Relaxed structures: Ga3SbS4

Films of Ga3SbS4 with (100) faces were cut to different thicknesses. Each has the bulk's composition, and bare surfaces. Indices refer to the conventional cell of the ordered crystal (I4/mmm). The in-plane lattice was held at the bulk's, and all atoms relaxed.

The (100) surface of Ga3SbS4 (I4/mmm), 5.4 Å film, relaxed in PBEsol (GPAW):
16
Lattice="10.6183 0 0 0 5.3843 0 0 0 15.6967" pbc="T T F"
S 5.309 0 6.429
S 2.526 2.692 6.467
Sb 5.309 2.692 6.517
S 8.093 2.692 6.467
S 0 0 6.717
Ga 2.66 0 6.723
Ga 7.959 0 6.723
Ga 0 2.692 6.778
Ga 5.309 0 8.918
Ga 2.649 2.692 8.973
S 5.309 2.692 8.98
Ga 7.969 2.692 8.973
Sb 0 0 9.18
S 2.784 0 9.23
S 7.835 0 9.23
S 0 2.692 9.267

The (100) surface of Ga3SbS4 (I4/mmm), 8.1 Å film, relaxed in PBEsol (GPAW):
24
Lattice="10.6183 0 0 0 5.3843 0 0 0 18.3934" pbc="T T F"
Sb 5.309 2.692 6.437
S 0 0 6.49
S 5.309 0 6.623
Ga 0 2.692 6.6
Ga 2.63 0 6.661
Ga 7.988 0 6.661
S 2.66 2.692 6.704
S 7.959 2.692 6.704
Sb 0 0 9.197
S 2.778 0 9.197
Ga 5.309 0 9.197
S 7.84 0 9.197
S 0 2.692 9.197
Ga 2.721 2.692 9.197
S 5.309 2.692 9.197
Ga 7.897 2.692 9.197
Ga 2.63 0 11.732
Ga 7.988 0 11.732
S 2.66 2.692 11.69
S 7.959 2.692 11.69
S 5.309 0 11.77
Ga 0 2.692 11.793
S 0 0 11.904
Sb 5.309 2.692 11.956

The (100) surface of Ga3SbS4 (I4/mmm), 10.8 Å film, relaxed in PBEsol (GPAW):
32
Lattice="10.6183 0 0 0 5.3843 0 0 0 21.09" pbc="T T F"
S 5.309 0 6.512
Sb 5.309 2.692 6.516
S 0 0 6.573
Ga 0 2.692 6.647
S 2.592 2.692 6.567
S 8.026 2.692 6.567
Ga 2.679 0 6.687
Ga 7.939 0 6.687
Sb 0 0 9.085
Ga 5.309 0 9.106
Ga 2.652 2.692 9.106
S 5.309 2.692 9.06
Ga 7.967 2.692 9.106
S 2.753 0 9.215
S 7.865 0 9.215
S 0 2.692 9.207
S 5.309 0 11.883
S 2.556 2.692 11.875
S 8.062 2.692 11.875
S 0 0 12.03
Ga 2.658 0 11.984
Ga 7.961 0 11.984
Ga 0 2.692 11.984
Sb 5.309 2.692 12.005
Ga 5.309 0 14.443
Ga 2.63 2.692 14.403
Ga 7.988 2.692 14.403
S 2.717 0 14.523
S 7.901 0 14.523
S 5.309 2.692 14.517
Sb 0 0 14.574
S 0 2.692 14.578

The (100) surface of Ga3SbS4 (I4/mmm), 13.5 Å film, relaxed in PBEsol (GPAW):
40
Lattice="10.6183 0 0 0 5.3843 0 0 0 23.7867" pbc="T T F"
Sb 5.309 2.692 6.433
S 0 0 6.528
S 5.309 0 6.574
Ga 0 2.692 6.636
S 2.627 2.692 6.635
S 7.991 2.692 6.635
Ga 2.662 0 6.7
Ga 7.956 0 6.7
Sb 0 0 9.109
Ga 5.309 0 9.139
S 5.309 2.692 9.105
S 2.757 0 9.249
S 7.861 0 9.249
S 0 2.692 9.216
Ga 2.685 2.692 9.161
Ga 7.933 2.692 9.161
S 0 0 11.893
Ga 2.636 0 11.893
S 5.309 0 11.893
Ga 7.982 0 11.893
Ga 0 2.692 11.893
S 2.612 2.692 11.893
Sb 5.309 2.692 11.893
S 8.007 2.692 11.893
S 2.757 0 14.538
S 7.861 0 14.538
Ga 5.309 0 14.648
S 0 2.692 14.571
Ga 2.685 2.692 14.625
Ga 7.933 2.692 14.625
Sb 0 0 14.678
S 5.309 2.692 14.681
Ga 2.662 0 17.087
Ga 7.956 0 17.087
S 5.309 0 17.213
Ga 0 2.692 17.151
S 2.627 2.692 17.152
S 7.991 2.692 17.152
S 0 0 17.258
Sb 5.309 2.692 17.353
